Relaxed crystal structures

Ba6Hf5TiO18 (Amm2), relaxed in r2SCAN:
{"group": "Amm2", "cell": {"a": 24.789, "b": 5.89, "c": 5.902}, "sites": [["Ti", "2a", 0, 0, 0.036], ["Hf", "4c", 0.1628, 0, 0.0017], ["Hf", "4c", 0.3314, 0, 0], ["Hf", "2b", 0.5, 0, -0.0002], ["Ba", "4c", 0.079, 0, 0.5112], ["Ba", "4c", 0.247, 0, 0.5005], ["Ba", "4c", 0.4157, 0, 0.4998], ["O", "4c", 0.0781, 0, 0.9907], ["O", "4c", 0.247, 0, -0.0006], ["O", "4c", 0.4157, 0, -0.0001], ["O", "4d", 0, 0.2379, 0.2378], ["O", "8f", 0.1631, 0.2497, 0.2503], ["O", "8f", 0.3314, 0.2499, 0.25], ["O", "4e", 0.5, 0.25, 0.25]]}

HfSnO4 (Pmmm), relaxed in r2SCAN:
{"group": "Pmmm", "cell": {"a": 20.372, "b": 6.792, "c": 3.21}, "sites": [["Sn", "1a", 0, 0, 0], ["Sn", "1g", 0, 0.5, 0.5], ["Sn", "2k", 0.1653, 0.5, 0], ["Sn", "2j", 0.1648, 0, 0.5], ["Hf", "2i", 0.3321, 0, 0], ["Hf", "2l", 0.3317, 0.5, 0.5], ["Hf", "1f", 0.5, 0.5, 0], ["Hf", "1d", 0.5, 0, 0.5], ["O", "2n", 0, 0.1941, 0.5], ["O", "4z", 0.1652, 0.3057, 0.5], ["O", "4z", 0.3321, 0.1946, 0.5], ["O", "2p", 0.5, 0.3052, 0.5], ["O", "2i", 0.1009, 0, 0], ["O", "2i", 0.2295, 0, 0], ["O", "2i", 0.4345, 0, 0], ["O", "2k", 0.0641, 0.5, 0], ["O", "2k", 0.2663, 0.5, 0], ["O", "2k", 0.3973, 0.5, 0]]}

HfSnO4 (Pmmm), relaxed in r2SCAN:
{"group": "Pmmm", "cell": {"a": 33.946, "b": 6.792, "c": 3.21}, "sites": [["Sn", "1a", 0, 0, 0], ["Sn", "1g", 0, 0.5, 0.5], ["Sn", "2k", 0.099, 0.5, 0], ["Sn", "2j", 0.0991, 0, 0.5], ["Sn", "2i", 0.1982, 0, 0], ["Sn", "2l", 0.1979, 0.5, 0.5], ["Hf", "2k", 0.2984, 0.5, 0], ["Hf", "2j", 0.2981, 0, 0.5], ["Hf", "2i", 0.399, 0, 0], ["Hf", "2l", 0.3991, 0.5, 0.5], ["Hf", "1f", 0.5, 0.5, 0], ["Hf", "1d", 0.5, 0, 0.5], ["O", "2n", 0, 0.194, 0.5], ["O", "4z", 0.099, 0.306, 0.5], ["O", "4z", 0.1982, 0.1943, 0.5], ["O", "4z", 0.2983, 0.3054, 0.5], ["O", "4z", 0.399, 0.1949, 0.5], ["O", "2p", 0.5, 0.305, 0.5], ["O", "2i", 0.0607, 0, 0], ["O", "2i", 0.1375, 0, 0], ["O", "2i", 0.2588, 0, 0], ["O", "2i", 0.3374, 0, 0], ["O", "2i", 0.4606, 0, 0], ["O", "2k", 0.0383, 0.5, 0], ["O", "2k", 0.1595, 0.5, 0], ["O", "2k", 0.2367, 0.5, 0], ["O", "2k", 0.3598, 0.5, 0], ["O", "2k", 0.4385, 0.5, 0]]}

HfSnO4 (P21/c), relaxed in r2SCAN:
{"group": "P2_1/c", "cell": {"a": 21.534, "b": 4.801, "c": 5.775, "beta": 97.32}, "sites": [["Sn", "4e", 0.0618, -0.0007, 0.8737], ["Sn", "4e", 0.1852, 0.0015, 0.6193], ["Hf", "4e", 0.3105, 0.0003, 0.3664], ["Hf", "4e", 0.4369, -0.0001, 0.1232], ["O", "4e", 0.0991, 0.3064, 0.1021], ["O", "4e", 0.0243, 0.693, 0.6454], ["O", "4e", 0.2234, 0.302, 0.8492], ["O", "4e", 0.148, 0.6949, 0.3915], ["O", "4e", 0.3496, 0.3051, 0.599], ["O", "4e", 0.2719, 0.691, 0.1423], ["O", "4e", 0.4757, 0.3043, 0.3533], ["O", "4e", 0.3979, 0.6951, 0.8935]]}

HfSnO4 (P2/m), relaxed in r2SCAN:
{"group": "P2/m", "cell": {"a": 23.996, "b": 3.21, "c": 4.802, "beta": 90.1}, "sites": [["Sn", "1a", 0, 0, 0], ["Sn", "2n", 0.0984, 0.5, 0.5007], ["Sn", "2m", 0.1968, 0, 0.0013], ["Hf", "2n", 0.297, 0.5, 0.4994], ["Hf", "2m", 0.3985, 0, -0.0004], ["Hf", "1h", 0.5, 0.5, 0.5], ["O", "2m", 0.0596, 0, 0.3094], ["O", "2n", 0.0388, 0.5, 0.8092], ["O", "2n", 0.1581, 0.5, 0.1934], ["O", "2m", 0.1373, 0, 0.6919], ["O", "2m", 0.2578, 0, 0.3028], ["O", "2n", 0.2358, 0.5, 0.808], ["O", "2n", 0.3596, 0.5, 0.1969], ["O", "2m", 0.336, 0, 0.6954], ["O", "2m", 0.4609, 0, 0.302], ["O", "2n", 0.4376, 0.5, 0.8019]]}

HfSnO4 (Pmma), relaxed in r2SCAN:
{"group": "Pmma", "cell": {"a": 6.792, "b": 3.21, "c": 27.158}, "sites": [["Sn", "2e", 0.25, 0, 0.0617], ["Sn", "2f", 0.75, 0.5, 0.062], ["Sn", "2e", 0.75, 0, 0.1859], ["Sn", "2f", 0.25, 0.5, 0.1854], ["Hf", "2e", 0.25, 0, 0.311], ["Hf", "2f", 0.75, 0.5, 0.3107], ["Hf", "2e", 0.75, 0, 0.4368], ["Hf", "2f", 0.25, 0.5, 0.437], ["O", "4j", 0.444, 0.5, 0.0618], ["O", "4j", 0.5557, 0.5, 0.1859], ["O", "4j", 0.4446, 0.5, 0.3109], ["O", "4j", 0.5551, 0.5, 0.4369], ["O", "2e", 0.25, 0, 0.1374], ["O", "2e", 0.25, 0, 0.9859], ["O", "2e", 0.75, 0, 0.1101], ["O", "2e", 0.75, 0, 0.2617], ["O", "2e", 0.25, 0, 0.234], ["O", "2e", 0.25, 0, 0.3879], ["O", "2e", 0.75, 0, 0.3598], ["O", "2e", 0.75, 0, 0.5137]]}

HfTiO4 (Pmma), relaxed in r2SCAN:
{"group": "Pmma", "cell": {"a": 3.897, "b": 3.881, "c": 10.08}, "sites": [["Ti", "2e", 0.25, 0, 0.1131], ["Hf", "2f", 0.25, 0.5, 0.3646], ["O", "2e", 0.25, 0, 0.3099], ["O", "2e", 0.25, 0, 0.9208], ["O", "2f", 0.25, 0.5, 0.1513], ["O", "2f", 0.25, 0.5, 0.5788]]}

HfTiO4 (I-4m2), relaxed in r2SCAN:
{"group": "I-4m2", "cell": {"a": 3.89, "c": 30.22}, "sites": [["Ti", "2a", 0, 0, 0], ["Ti", "4f", 0, 0.5, 0.076], ["Hf", "4e", 0, 0, 0.6596], ["Hf", "2d", 0, 0.5, 0.75], ["O", "4e", 0, 0, 0.0646], ["O", "4f", 0, 0.5, 0.0117], ["O", "4f", 0, 0.5, 0.1416], ["O", "4e", 0, 0, 0.5886], ["O", "4e", 0, 0, 0.7312], ["O", "4f", 0, 0.5, 0.6786]]}

HfTiO4 (C2), relaxed in r2SCAN:
{"group": "C2", "cell": {"a": 5.516, "b": 5.516, "c": 15.281, "beta": 99.8}, "sites": [["Hf", "2a", 0, 0, 0], ["Hf", "4c", 0.1548, 0.7404, 0.8194], ["Ti", "2b", 0, 0.2176, 0.5], ["Ti", "4c", 0.155, 0.5017, 0.3485], ["O", "4c", 0.0664, 0.2385, 0.6294], ["O", "4c", 0.0823, 0.9854, 0.1428], ["O", "4c", 0.0875, 0.7356, 0.6769], ["O", "4c", 0.1129, 0.4896, 0.2169], ["O", "4c", 0.2367, 0.7552, 0.9625], ["O", "4c", 0.2382, 0.486, 0.4771]]}

HfSnO4 (Amm2), relaxed in r2SCAN:
{"group": "Amm2", "cell": {"a": 3.209, "b": 6.789, "c": 47.562}, "sites": [["Sn", "2a", 0, 0, -0.0001], ["Sn", "2b", 0.5, 0.5, 0], ["Sn", "2a", 0, 0.5, 0.0706], ["Sn", "2b", 0.5, 0, 0.0707], ["Sn", "2a", 0, 0, 0.1415], ["Sn", "2b", 0.5, 0.5, 0.1412], ["Sn", "2b", 0.5, 0, 0.2123], ["Hf", "2a", 0, 0.5, 0.2128], ["Hf", "2a", 0, 0, 0.2842], ["Hf", "2b", 0.5, 0.5, 0.2846], ["Hf", "2a", 0, 0.5, 0.3566], ["Hf", "2b", 0.5, 0, 0.3563], ["Hf", "2a", 0, 0, 0.4283], ["Hf", "2b", 0.5, 0.5, 0.4287], ["O", "4e", 0.5, 0.1943, -0.0001], ["O", "4e", 0.5, 0.3059, 0.0706], ["O", "4e", 0.5, 0.1941, 0.1416], ["O", "4e", 0.5, 0.3042, 0.2127], ["O", "4e", 0.5, 0.1947, 0.2842], ["O", "4e", 0.5, 0.3051, 0.3566], ["O", "4e", 0.5, 0.1946, 0.4284], ["O", "2a", 0, 0, 0.0432], ["O", "2a", 0, 0, 0.9567], ["O", "2a", 0, 0.5, 0.0274], ["O", "2a", 0, 0.5, 0.1138], ["O", "2a", 0, 0, 0.0981], ["O", "2a", 0, 0, 0.1848], ["O", "2a", 0, 0.5, 0.1688], ["O", "2a", 0, 0.5, 0.2566], ["O", "2a", 0, 0, 0.2402], ["O", "2a", 0, 0, 0.3281], ["O", "2a", 0, 0.5, 0.3128], ["O", "2a", 0, 0.5, 0.4006], ["O", "2a", 0, 0, 0.3844], ["O", "2a", 0, 0, 0.4723]]}
